Relaxed point defects in La4O5Se (P-3m1)

Each is one defect in a periodic cell, named by the atoms that it adds and removes. Nearby atoms may have rearranged, and its site needn't be the most stable one. Unless it was free, the lattice is the bulk crystal's, which may come from another functional.

La in place of one O atom (La29O34Se7, charge -2, atomic moments summing to 0.5 μB), loosely relaxed in r2SCAN:
70
Lattice="-8.0339 -6.9575 0 -10.0423 3.4788 0 0 0 -13.2381" pbc="T T T"
La -12.064 -4.633 -11.828
La -14.028 -1.174 -11.839
La -5.971 -1.155 -11.823
La -2.014 -1.201 -11.827
La -10.071 -1.119 -11.821
La -8.036 2.291 -11.815
La -8.043 -4.623 -11.631
O -10.097 -5.849 -11.268
O -12.031 -2.351 -11.251
O -16.026 -2.33 -11.287
O -8.033 -2.251 -11.329
O -6.018 1.16 -11.278
O -4.006 -2.375 -11.244
O -10.053 1.204 -11.215
O -12.176 -4.674 -9.436
O -2.096 -1.261 -9.43
O -13.908 -1.234 -9.445
O -5.821 -1.103 -9.445
O -10.194 -1.044 -9.443
O -7.952 2.355 -9.435
La -8.035 -1.925 -8.91
La -10.267 -5.954 -8.829
La -15.86 -2.399 -8.821
La -11.952 -2.388 -8.76
La -4.043 -2.437 -8.757
La -10.003 1.235 -8.774
La -6.091 1.115 -8.745
La -8.065 -4.534 -7.813
Se -14.037 -3.489 -6.574
Se -12.034 -0.008 -6.599
Se -4.053 -0.031 -6.57
Se -5.864 -3.394 -6.472
Se -8.043 0.039 -6.521
Se -10.046 3.357 -6.505
Se -10.228 -3.387 -6.446
La -12.065 -4.665 -4.457
La -14.036 -1.173 -4.464
La -2.032 -1.167 -4.485
La -10.045 -1.134 -4.462
La -6.053 -1.148 -4.463
La -8.024 2.34 -4.477
La -8.036 -4.636 -4.393
O -10.038 -5.81 -3.82
O -16.062 -2.296 -3.814
O -12.051 -2.338 -3.814
O -8.049 -2.327 -3.812
O -4.025 -2.326 -3.828
O -10.048 1.179 -3.834
O -6.033 1.159 -3.819
O -8.036 -4.641 -2.058
O -10.043 -1.158 -2.054
O -6.048 -1.159 -2.053
O -2.023 -1.167 -2.063
O -8.025 2.343 -2.071
O -12.046 -4.67 -2.046
O -14.043 -1.169 -2.043
La -10.021 -5.813 -1.386
La -16.073 -2.305 -1.379
La -12.034 -2.348 -1.429
La -8.046 -2.332 -1.371
La -4.035 -2.322 -1.439
La -10.029 1.179 -1.445
La -6.04 1.159 -1.418
O -14.032 -3.487 -0.057
O -10.061 -3.481 -0.063
O -5.997 -3.465 -0.069
O -8.066 0.059 -0.07
O -10.052 3.436 -0.075
O -4.036 -0.055 -0.043
O -12.023 -0.007 0

La in place of one Se atom (La29O35Se6, charge +1, atomic moments summing to 2.1 μB), relaxed in r2SCAN:
70
Lattice="-8.0339 -6.9575 0 -10.0423 3.4788 0 0 0 -13.2381" pbc="T T T"
O -17.903 -3.413 -13.208
O -12.107 -0.109 -13.187
O -4.173 -0.005 -13.22
O -14.065 -3.469 -13.144
La -12.175 -4.602 -11.868
La -2.019 -1.188 -11.888
La -7.932 -4.613 -11.849
La -10.058 -1.283 -11.85
La -14.007 -1.144 -11.758
La -6.003 -1.123 -11.765
La -7.986 2.405 -11.829
O -10.06 -5.784 -11.383
O -10.031 1.116 -11.343
O -7.997 -2.31 -11.189
O -16.028 -2.276 -11.126
O -12.052 -2.335 -11.126
O -3.974 -2.282 -11.143
O -6.055 1.162 -11.138
O -12.123 -4.6 -9.44
O -8.026 -4.6 -9.45
O -10.026 -1.254 -9.426
O -1.942 -1.124 -9.393
O -8.014 2.324 -9.41
O -14.019 -1.126 -9.328
O -6.002 -1.145 -9.329
La -10.102 -5.679 -9.063
La -9.967 1.044 -9.023
La -16.071 -2.314 -8.736
La -12.06 -2.32 -8.708
La -8.001 -2.332 -8.735
La -3.987 -2.296 -8.722
La -6.031 1.174 -8.715
Se -9.958 -3.652 -6.65
La -0.857 -0.446 -6.713
Se -14.068 -3.468 -6.612
Se -6.018 -3.479 -6.626
Se -3.863 0.026 -6.614
Se -11.932 0.13 -6.618
Se -8.12 0.124 -6.645
La -12.039 -4.633 -4.489
La -14.05 -1.152 -4.525
La -10.022 -1.153 -4.506
La -6.021 -1.16 -4.545
La -8.011 -4.655 -4.427
La -8.036 2.354 -4.449
La -2.042 -1.182 -4.109
O -12.026 -2.304 -3.909
O -8.027 -2.302 -3.891
O -6.004 1.147 -3.9
O -16.034 -2.291 -3.845
O -4.056 -2.348 -3.804
O -10.075 -5.771 -3.71
O -10.026 1.12 -3.734
O -14.048 -1.173 -2.095
O -10.034 -1.162 -2.075
O -6.025 -1.181 -2.142
O -7.995 2.33 -2.065
O -12.069 -4.608 -2.03
O -8.02 -4.616 -2.027
O -2.006 -1.154 -1.788
La -12.044 -2.282 -1.482
La -8.023 -2.273 -1.469
La -6.013 1.097 -1.477
La -4.109 -2.379 -1.383
La -16.049 -2.319 -1.447
La -9.933 1.122 -1.359
La -10.048 -5.694 -1.347
O -7.975 -0.027 -0.122
O -5.968 -3.462 -0.004
O -10.058 -3.401 -0.031

La in place of one Se atom (La29O35Se6, charge +3, atomic moments summing to 0.9 μB), loosely relaxed in r2SCAN:
70
Lattice="-8.0339 -6.9575 0 -10.0423 3.4788 0 0 0 -13.2381" pbc="T T T"
O -7.988 -6.789 -13.231
O -14.072 -3.468 -13.105
O -4.097 0.037 -13.137
La -10.038 -1.36 -11.881
La -2.144 -1.052 -11.878
La -8.012 -4.65 -11.774
La -12.134 -4.629 -11.765
La -14.012 -1.163 -11.753
La -7.95 2.43 -11.849
La -6.054 -1.144 -11.739
O -10.07 1.122 -11.526
O -10.074 -5.759 -11.19
O -4.021 -2.295 -11.164
O -12.053 -2.35 -11.107
O -8.005 -2.351 -11.141
O -16.04 -2.29 -11.12
O -6.089 1.175 -11.103
O -10.042 -1.268 -9.47
O -8.038 -4.642 -9.359
O -1.968 -1.151 -9.442
O -12.094 -4.655 -9.335
O -14.033 -1.141 -9.325
O -6.027 -1.149 -9.316
La -10.079 1.004 -9.279
O -8.147 2.318 -9.346
La -10.052 -5.763 -8.793
La -16.065 -2.27 -8.758
La -12.065 -2.356 -8.701
La -8.025 -2.352 -8.713
La -4.015 -2.296 -8.727
La -6.05 1.158 -8.7
Se -11.998 0.089 -6.662
Se -14.217 -3.514 -6.575
Se -10.032 -3.5 -6.612
Se -6.028 -3.499 -6.61
Se -8.03 0.036 -6.623
Se -3.85 -0.019 -6.579
La -9.98 2.131 -6.456
La -12.013 -4.615 -4.5
La -8.025 -4.63 -4.485
La -14.064 -1.16 -4.521
La -10.039 -1.162 -4.525
La -6.019 -1.182 -4.513
La -2.19 -1.094 -4.172
O -10.037 1.373 -4.206
La -7.813 2.358 -4.189
O -12.032 -2.296 -3.917
O -8.047 -2.286 -3.905
O -10.051 -5.759 -3.787
O -4.053 -2.358 -3.801
O -16.057 -2.308 -3.827
O -5.933 1.125 -3.798
O -8.038 -4.582 -2.109
O -14.073 -1.202 -2.121
O -5.995 -1.182 -2.107
O -10.048 -1.018 -2.143
O -12.047 -4.609 -2.039
O -2.014 -1.154 -1.888
O -8.017 2.287 -1.93
La -12.062 -2.272 -1.487
La -8.013 -2.253 -1.481
La -10.008 -5.665 -1.385
La -4.084 -2.438 -1.366
La -16.108 -2.233 -1.4
La -5.942 1.072 -1.373
La -10.031 1.141 -1.23
O -5.993 -3.507 -0.061
O -12.132 -0.139 -0.071
O -7.976 -0.108 -0.073
O -10.019 -3.417 -0.032

La in place of one Se atom (La29O35Se6, charge +5), loosely relaxed in r2SCAN:
70
Lattice="-8.0339 -6.9575 0 -10.0423 3.4788 0 0 0 -13.2381" pbc="T T T"
O -14.184 -3.527 -13.113
O -4.086 -0.001 -13.113
O -7.999 -6.846 -13.009
La -9.965 -1.555 -11.881
La -2.12 -0.975 -11.852
La -12.276 -4.648 -11.798
La -13.944 -1.084 -11.773
La -8.007 2.482 -11.812
La -7.976 -4.72 -11.749
La -6.042 -1.185 -11.706
O -10.084 0.994 -11.594
O -10.157 -5.692 -11.182
O -12.066 -2.387 -11.126
O -15.953 -2.251 -11.086
O -7.941 -2.459 -11.049
O -3.919 -2.229 -11.048
O -6.21 1.16 -11.04
O -10.014 -1.489 -9.423
La -10.101 0.751 -9.406
O -12.227 -4.647 -9.344
O -13.931 -1.064 -9.308
O -8.027 -4.808 -9.239
O -6.024 -1.16 -9.244
O -1.739 -1.066 -9.24
O -8.384 2.384 -9.168
La -10.212 -5.67 -8.857
La -15.898 -2.17 -8.793
La -12.074 -2.389 -8.674
La -7.978 -2.446 -8.64
La -3.962 -2.24 -8.646
La -6.146 1.133 -8.646
La -10.008 2.579 -7.129
Se -10.003 -3.636 -6.594
Se -14.224 -3.485 -6.586
Se -6.013 -3.544 -6.593
Se -3.899 0.025 -6.589
Se -11.842 0.234 -6.571
Se -8.226 0.189 -6.559
O -10.039 3.177 -5.126
La -10.009 -1.382 -4.612
La -12.079 -4.647 -4.475
La -6.034 -1.191 -4.527
La -14.029 -1.131 -4.526
La -7.998 -4.772 -4.414
La -2.173 -1.037 -4.251
La -7.874 2.397 -4.254
O -8.024 -2.389 -3.929
O -12.03 -2.34 -3.944
O -15.95 -2.307 -3.789
O -4.045 -2.329 -3.841
O -5.991 1.11 -3.816
O -10.131 -5.738 -3.747
O -10.045 -0.932 -2.301
O -8.008 -4.684 -2.061
O -14.028 -1.19 -2.123
O -5.991 -1.196 -2.143
O -12.106 -4.617 -1.983
O -1.904 -1.186 -1.951
O -8.147 2.216 -1.975
La -12.028 -2.251 -1.532
La -7.982 -2.297 -1.519
La -10.055 -5.679 -1.382
La -4.043 -2.409 -1.417
La -16.02 -2.263 -1.391
La -6.025 1.044 -1.414
La -10.063 1.045 -1.019
O -9.955 -3.41 -0.097
O -12.129 -0.163 -0.101
O -5.913 -3.5 -0.031
O -7.989 -0.285 -0.047

La in place of one Se atom (La29O35Se6, charge -1, atomic moments summing to 0.8 μB), relaxed in r2SCAN:
70
Lattice="-8.0339 -6.9575 0 -10.0423 3.4788 0 0 0 -13.2381" pbc="T T T"
O -8.028 -6.868 -13.231
O -10.037 -3.477 -13.196
O -4.052 0.015 -13.208
O -14.055 -3.459 -13.144
La -10.03 -1.232 -11.869
La -2.054 -1.15 -11.862
La -7.982 2.35 -11.861
La -8.037 -4.665 -11.77
La -12.052 -4.641 -11.769
La -14.05 -1.187 -11.765
La -6.047 -1.149 -11.778
O -10.039 1.143 -11.34
O -10.042 -5.816 -11.156
O -8.018 -2.34 -11.163
O -4.045 -2.331 -11.195
O -6.008 1.155 -11.16
O -16.072 -2.316 -11.145
O -12.042 -2.331 -11.148
O -10.025 -1.222 -9.453
O -2.039 -1.213 -9.472
O -8.002 2.284 -9.469
O -12.04 -4.643 -9.362
O -8.038 -4.629 -9.359
O -14.049 -1.165 -9.36
O -6.035 -1.158 -9.364
La -10.036 1.094 -9.028
La -10.012 -5.849 -8.712
La -16.1 -2.363 -8.708
La -12.038 -2.34 -8.723
La -8.029 -2.341 -8.725
La -4.03 -2.335 -8.748
La -6.015 1.165 -8.73
Se -12.024 0.089 -6.657
Se -10.029 -3.494 -6.636
Se -6.021 -3.488 -6.634
Se -14.038 -3.44 -6.626
Se -4.038 0.006 -6.624
Se -8.051 0.082 -6.649
La -10.056 2.33 -6.188
La -8.029 -4.729 -4.525
La -12.071 -4.596 -4.504
La -10.024 -1.196 -4.5
La -14.032 -1.106 -4.509
La -6.045 -1.147 -4.517
La -2.154 -1.04 -4.379
La -7.9 2.433 -4.407
O -12.044 -2.29 -3.864
O -8.025 -2.318 -3.874
O -10.068 1.041 -3.884
O -10.129 -5.648 -3.784
O -4.095 -2.335 -3.801
O -15.989 -2.167 -3.809
O -5.986 1.126 -3.815
O -8.044 -4.624 -2.072
O -6.027 -1.161 -2.071
O -12.083 -4.593 -2.017
O -14.033 -1.153 -2.049
O -10.03 -1.171 -2.036
O -2.033 -1.134 -1.969
O -8.009 2.34 -1.988
La -8.006 -2.321 -1.472
La -10.044 1.173 -1.505
La -10.044 -5.733 -1.425
La -4.059 -2.352 -1.408
La -16.086 -2.257 -1.438
La -12.068 -2.29 -1.445
La -5.992 1.126 -1.423
O -6.023 -3.493 -0.051
O -12.092 -0.051 -0.002
O -7.964 -0.052 0.001

La in place of one Se atom (La29O35Se6, charge -3, atomic moments summing to 0.8 μB), loosely relaxed in r2SCAN:
70
Lattice="-8.0339 -6.9575 0 -10.0423 3.4788 0 0 0 -13.2381" pbc="T T T"
O -8.039 -6.88 -13.221
O -14.057 -3.456 -13.165
O -10.061 -3.479 -13.187
O -4.046 0.002 -13.205
La -10.054 -1.224 -11.857
La -7.99 2.346 -11.86
La -8.04 -4.673 -11.792
La -12.044 -4.643 -11.782
La -14.034 -1.173 -11.753
La -2.052 -1.17 -11.835
La -6.043 -1.139 -11.792
O -10.013 1.156 -11.351
O -10.042 -5.799 -11.183
O -12.05 -2.36 -11.175
O -8.001 -2.35 -11.211
O -16.087 -2.327 -11.174
O -4.072 -2.32 -11.207
O -6.008 1.16 -11.173
O -9.925 -1.281 -9.458
O -2.054 -1.082 -9.455
O -8.019 2.262 -9.475
O -12.05 -4.623 -9.382
O -8.034 -4.629 -9.38
O -14.152 -1.225 -9.364
O -6.022 -1.155 -9.386
La -10.119 1.039 -9.026
La -3.972 -2.367 -8.773
La -12.048 -2.258 -8.755
La -10.035 -5.808 -8.715
La -16.128 -2.395 -8.721
La -7.988 -2.352 -8.736
La -6.013 1.166 -8.745
Se -14.045 -3.448 -6.669
Se -4.043 0.009 -6.652
Se -8.041 0.088 -6.661
Se -10.047 -3.457 -6.643
Se -5.996 -3.51 -6.637
Se -12.033 0.088 -6.627
La -10.061 2.321 -6.159
La -8.052 -4.69 -4.511
La -12.138 -4.611 -4.475
La -14.01 -1.194 -4.483
La -9.988 -1.184 -4.49
La -5.985 -1.17 -4.51
La -2.198 -0.987 -4.395
La -7.853 2.507 -4.382
O -11.953 -2.275 -3.851
O -10.062 1.022 -3.861
O -10.104 -5.587 -3.772
O -4.077 -2.405 -3.803
O -8.004 -2.313 -3.846
O -16.061 -2.098 -3.789
O -6.061 1.066 -3.81
O -12.075 -4.616 -1.989
O -8.05 -4.613 -2.018
O -10.013 -1.175 -1.999
O -6.023 -1.181 -2.044
O -14.017 -1.15 -2.028
O -2.022 -1.134 -1.974
O -8.038 2.341 -1.967
La -12.073 -2.313 -1.452
La -10.051 1.171 -1.507
La -10.051 -5.747 -1.425
La -16.063 -2.255 -1.43
La -8 -2.319 -1.448
La -4.043 -2.347 -1.421
La -6.004 1.134 -1.443
O -5.999 -3.505 -0.054
O -12.085 -0.039 -0.006
O -7.951 -0.034 0

La in place of one Se atom (La29O35Se6, charge +2, atomic moments summing to 1.5 μB), relaxed in r2SCAN:
70
Lattice="-8.0339 -6.9575 0 -10.0423 3.4788 0 0 0 -13.2381" pbc="T T T"
O -17.852 -3.484 -13.224
O -14.009 -3.501 -13.204
O -5.948 -3.458 -13.209
O -12.058 -0.09 -13.121
La -12.202 -4.583 -11.892
La -7.868 -4.594 -11.892
La -1.973 -1.222 -11.93
La -10.067 -1.234 -11.805
La -5.995 -1.11 -11.758
La -8.011 2.382 -11.793
La -13.973 -1.121 -11.743
O -10.036 -5.791 -11.519
O -8.002 -2.302 -11.208
O -10.042 1.138 -11.225
O -15.986 -2.284 -11.142
O -12.043 -2.325 -11.102
O -3.919 -2.247 -11.115
O -6.07 1.169 -11.136
O -12.159 -4.562 -9.455
O -7.992 -4.594 -9.511
O -10.024 -1.206 -9.371
O -8.045 2.347 -9.374
O -14.008 -1.102 -9.313
O -6 -1.149 -9.344
La -10.103 -5.592 -9.216
O -1.879 -1.008 -9.202
La -9.967 1.091 -8.883
La -16.058 -2.297 -8.743
La -12.061 -2.297 -8.694
La -7.987 -2.324 -8.749
La -3.989 -2.267 -8.707
La -6.052 1.19 -8.717
Se -9.935 -3.73 -6.677
La -1.241 -0.081 -6.659
Se -14.059 -3.466 -6.615
Se -6.023 -3.511 -6.625
Se -8.092 0.047 -6.638
Se -4.105 0.011 -6.616
Se -11.946 0.231 -6.568
La -12.02 -4.674 -4.528
La -14.05 -1.189 -4.525
La -10.025 -1.17 -4.524
La -6.054 -1.175 -4.532
La -8.027 2.317 -4.492
La -7.946 -4.616 -4.386
O -9.936 -5.937 -3.956
La -2.072 -1.34 -4.018
O -12.018 -2.338 -3.936
O -8.057 -2.324 -3.87
O -5.997 1.145 -3.913
O -4.114 -2.392 -3.777
O -16.023 -2.321 -3.849
O -10.005 1.116 -3.756
O -11.973 -4.671 -2.116
O -14.025 -1.191 -2.079
O -10.046 -1.154 -2.109
O -6.062 -1.19 -2.124
O -7.97 2.314 -2.106
O -8.018 -4.642 -2
O -2.016 -1.168 -1.717
La -12.013 -2.322 -1.5
La -5.99 1.096 -1.494
La -16.001 -2.37 -1.445
La -4.163 -2.392 -1.358
La -8.068 -2.27 -1.443
La -9.883 1.117 -1.361
La -10.02 -5.722 -1.344
O -10.08 -3.381 -0.082
O -8.023 -0.009 -0.11
O -4.225 0.002 -0.01

La in place of one Se atom (La29O35Se6, charge +4, atomic moments summing to 0.3 μB), loosely relaxed in r2SCAN:
70
Lattice="-8.0339 -6.9575 0 -10.0423 3.4788 0 0 0 -13.2381" pbc="T T T"
O -14.163 -3.527 -13.107
O -4.098 0.013 -13.086
O -8.003 -6.826 -13.005
La -9.981 -1.556 -11.917
La -2.102 -0.986 -11.87
La -12.257 -4.662 -11.785
La -13.959 -1.09 -11.771
La -8.011 2.472 -11.842
La -7.99 -4.717 -11.745
La -6.026 -1.175 -11.71
O -10.08 0.993 -11.621
O -10.148 -5.724 -11.151
O -12.07 -2.386 -11.14
O -7.945 -2.439 -11.082
O -15.965 -2.266 -11.088
O -3.906 -2.234 -11.051
O -6.208 1.168 -11.035
O -10.021 -1.501 -9.463
La -10.09 0.74 -9.43
O -8.025 -4.78 -9.251
O -12.201 -4.656 -9.338
O -6.013 -1.162 -9.259
O -13.958 -1.082 -9.314
O -1.724 -1.08 -9.238
O -8.383 2.372 -9.184
La -10.186 -5.679 -8.826
La -15.921 -2.19 -8.784
La -12.076 -2.389 -8.678
La -7.984 -2.432 -8.655
La -3.953 -2.249 -8.651
La -6.138 1.133 -8.645
La -10.004 2.478 -7.104
Se -10.026 -3.572 -6.596
Se -14.239 -3.503 -6.588
Se -6.006 -3.523 -6.601
Se -3.882 0.018 -6.588
Se -8.211 0.126 -6.611
Se -11.858 0.175 -6.622
O -10.049 3.385 -5.252
La -12.084 -4.644 -4.475
La -10.018 -1.305 -4.528
La -6.005 -1.177 -4.522
La -14.041 -1.146 -4.522
La -8.017 -4.724 -4.434
La -2.095 -1.056 -4.237
La -7.955 2.387 -4.244
O -12.04 -2.333 -3.917
O -8.007 -2.324 -3.905
O -15.98 -2.297 -3.782
O -4.003 -2.332 -3.846
O -6.029 1.129 -3.824
O -10.125 -5.735 -3.743
O -8.013 -4.661 -2.057
O -14.047 -1.19 -2.121
O -5.967 -1.194 -2.142
O -10.041 -1.092 -2.139
O -12.108 -4.631 -1.992
O -1.93 -1.157 -1.904
O -8.131 2.254 -1.938
La -12.068 -2.284 -1.505
La -7.958 -2.298 -1.497
La -10.054 -5.675 -1.385
La -4.029 -2.408 -1.421
La -16.037 -2.258 -1.397
La -6.036 1.053 -1.417
La -10.064 1.016 -1.109
O -12.154 -0.164 -0.107
O -7.94 -0.244 -0.071
O -9.968 -3.474 -0.031
O -5.898 -3.498 -0.021

La in place of one Se atom (La29O35Se6, charge -2, atomic moments summing to 0.6 μB), relaxed in r2SCAN:
70
Lattice="-8.0339 -6.9575 0 -10.0423 3.4788 0 0 0 -13.2381" pbc="T T T"
O -8.037 -6.882 -13.213
O -10.054 -3.493 -13.175
O -12.087 -0.033 -13.235
O -7.958 -0.032 -13.22
O -4.044 0.018 -13.196
O -14.055 -3.453 -13.145
La -10.036 -1.221 -11.876
La -2.054 -1.147 -11.865
La -7.985 2.349 -11.875
La -8.044 -4.669 -11.781
La -12.043 -4.633 -11.781
La -14.053 -1.175 -11.777
La -6.046 -1.141 -11.795
O -10.041 1.147 -11.325
O -10.043 -5.817 -11.152
O -16.073 -2.313 -11.154
O -12.044 -2.318 -11.155
O -8.023 -2.338 -11.185
O -4.05 -2.325 -11.199
O -5.999 1.158 -11.17
O -10.025 -1.202 -9.461
O -2.051 -1.216 -9.479
O -7.991 2.283 -9.495
O -12.032 -4.632 -9.372
O -8.042 -4.623 -9.371
O -14.054 -1.152 -9.371
O -6.042 -1.158 -9.382
La -10.037 1.137 -9.008
La -4.036 -2.324 -8.752
La -10.009 -5.856 -8.706
La -16.11 -2.372 -8.716
La -12.043 -2.325 -8.735
La -8.036 -2.333 -8.743
La -6.01 1.174 -8.743
Se -10.04 -3.479 -6.653
Se -14.035 -3.439 -6.669
Se -8.032 0.061 -6.661
Se -6.022 -3.494 -6.647
Se -4.064 0.022 -6.642
Se -12.025 0.082 -6.646
La -10.016 2.23 -6.132
La -8.066 -4.73 -4.533
La -12.133 -4.583 -4.489
La -14.029 -1.183 -4.486
La -9.989 -1.196 -4.481
La -6.01 -1.182 -4.515
La -2.179 -1.017 -4.413
La -7.814 2.498 -4.373
O -11.964 -2.257 -3.861
O -8.005 -2.331 -3.863
O -10.078 1.022 -3.852
O -10.139 -5.628 -3.79
O -4.076 -2.373 -3.809
O -16.064 -2.109 -3.807
O -6.01 1.047 -3.812
O -12.069 -4.611 -1.997
O -8.056 -4.62 -2.039
O -10.014 -1.181 -1.992
O -6.023 -1.181 -2.046
O -14.03 -1.136 -2.03
O -2.041 -1.127 -1.98
O -8.029 2.335 -1.968
La -12.08 -2.307 -1.459
La -8 -2.326 -1.461
La -10.06 1.172 -1.513
La -10.049 -5.742 -1.435
La -16.075 -2.257 -1.447
La -4.045 -2.342 -1.42
La -5.998 1.136 -1.438
O -6.017 -3.502 -0.037

One Se vacancy (La56O70Se13, charge +2), relaxed in r2SCAN:
139
Lattice="0 -13.9151 0 -14.0593 3.4788 0 -6.0254 -3.4788 -13.2381" pbc="T T T"
O -16.064 -13.932 -13.235
O -14.053 -10.448 -13.227
O -6.029 -10.442 -13.225
O -14.084 -3.469 -13.232
O -6.035 -3.489 -13.229
La -10.068 -15.053 -11.811
La -6.025 -15.075 -11.806
La -16.031 -11.589 -11.812
La -12.049 -11.589 -11.77
La -8.033 -11.613 -11.769
La -6.017 -8.153 -11.81
La -18.081 -8.121 -11.768
La -14.06 -8.109 -11.768
La -10.031 -8.112 -11.766
La -16.076 -4.634 -11.764
La -12.047 -4.628 -11.767
La -8.028 -4.634 -11.801
La -18.078 -1.162 -11.806
La -14.088 -1.16 -11.769
O -18.053 -12.743 -11.183
O -16.065 -9.275 -11.152
O -6.022 -5.83 -11.177
O -12.064 -2.309 -11.153
O -8.056 -2.301 -11.176
O -14.052 -12.76 -11.138
O -10.046 -12.753 -11.138
O -6.024 -12.785 -11.123
O -12.046 -9.265 -11.144
O -8.033 -9.287 -11.149
O -18.076 -5.808 -11.134
O -14.055 -5.79 -11.142
O -10.02 -5.782 -11.133
O -16.101 -2.307 -11.116
O -16.064 -11.597 -9.382
O -14.065 -8.113 -9.352
O -6.024 -8.121 -9.378
O -10.047 -1.159 -9.38
O -6.024 -15.148 -9.339
O -12.049 -11.593 -9.349
O -8.031 -11.604 -9.345
O -18.077 -8.127 -9.344
O -10.029 -8.107 -9.347
O -16.076 -4.633 -9.34
O -12.038 -4.63 -9.349
O -7.966 -4.599 -9.339
O -14.074 -1.163 -9.344
O -18.146 -1.121 -9.336
La -18.009 -12.716 -8.821
La -6.026 -5.877 -8.818
La -8.101 -2.279 -8.818
La -14.047 -12.759 -8.711
La -6.024 -12.766 -8.706
La -10.046 -12.745 -8.712
La -16.061 -9.269 -8.716
La -12.051 -9.268 -8.71
La -8.038 -9.286 -8.716
La -4.01 -9.289 -8.709
La -14.056 -5.793 -8.71
La -10.03 -5.789 -8.711
La -16.084 -2.315 -8.702
La -12.066 -2.319 -8.718
Se -7.989 -13.987 -6.622
Se -4.061 -13.989 -6.62
Se -14.068 -10.443 -6.621
Se -10.033 -10.433 -6.62
Se -6.027 -10.435 -6.619
Se -16.075 -6.96 -6.618
Se -12.038 -6.95 -6.618
Se -7.99 -6.883 -6.619
Se -4.06 -6.883 -6.616
Se -14.06 -3.471 -6.617
Se -9.954 -3.478 -6.622
Se -16.152 0.001 -6.618
Se -12.047 -0.009 -6.621
La -16.077 -11.601 -4.53
La -12.053 -11.604 -4.529
La -8.04 -11.581 -4.529
La -4.013 -11.581 -4.524
La -14.06 -8.126 -4.529
La -10.049 -8.127 -4.52
La -6.027 -8.101 -4.531
La -16.062 -4.646 -4.527
La -12.061 -4.638 -4.527
La -14.042 -1.16 -4.522
La -10.026 -1.166 -4.536
La -8.1 -4.677 -4.419
La -3.946 -4.676 -4.421
La -6.024 -1.077 -4.422
O -10.034 -12.764 -3.899
O -2.022 -12.762 -3.893
O -6.025 -12.748 -3.861
O -12.045 -9.282 -3.886
O -8.031 -9.265 -3.893
O -4.019 -9.264 -3.894
O -14.061 -5.801 -3.891
O -10.044 -5.799 -3.856
O -2.003 -5.797 -3.859
O -6.025 -5.72 -3.9
O -7.962 -2.358 -3.904
O -4.083 -2.354 -3.9
O -12.036 -2.319 -3.895
O -14.072 1.151 -3.891
O -12.055 -11.606 -2.096
O -8.036 -11.584 -2.104
O -4.017 -11.582 -2.092
O -14.063 -8.129 -2.097
O -10.045 -8.121 -2.083
O -6.026 -8.084 -2.115
O -2.004 -8.118 -2.102
O -8.056 -4.65 -2.056
O -3.994 -4.651 -2.064
O -12.056 -4.637 -2.1
O -14.047 -1.169 -2.087
O -10.01 -1.175 -2.122
O -2.03 -1.171 -2.108
O -6.029 -1.125 -2.062
La -2.02 -12.756 -1.473
La -12.051 -9.288 -1.47
La -8.026 -9.271 -1.47
La -4.016 -9.257 -1.471
La -14.061 -5.805 -1.469
La -12.025 -2.323 -1.47
La -14.066 1.149 -1.472
La -10.036 1.151 -1.475
La -6.033 -12.715 -1.429
La -10.076 -5.808 -1.426
La -6.023 -5.793 -1.434
La -1.985 -5.818 -1.427
La -8.031 -2.316 -1.434
La -4.022 -2.318 -1.438
O -6.021 -10.429 -0.016
O -2.002 -10.426 0
O -4.022 -6.964 -0.003
O -12.057 -6.946 -0.011
O -10.048 -3.464 0
O -6.016 -3.466 -0.01
O -2.012 -3.47 -0.002
O -12.028 -0.011 -0.007
O -4.013 -0.004 -0.001
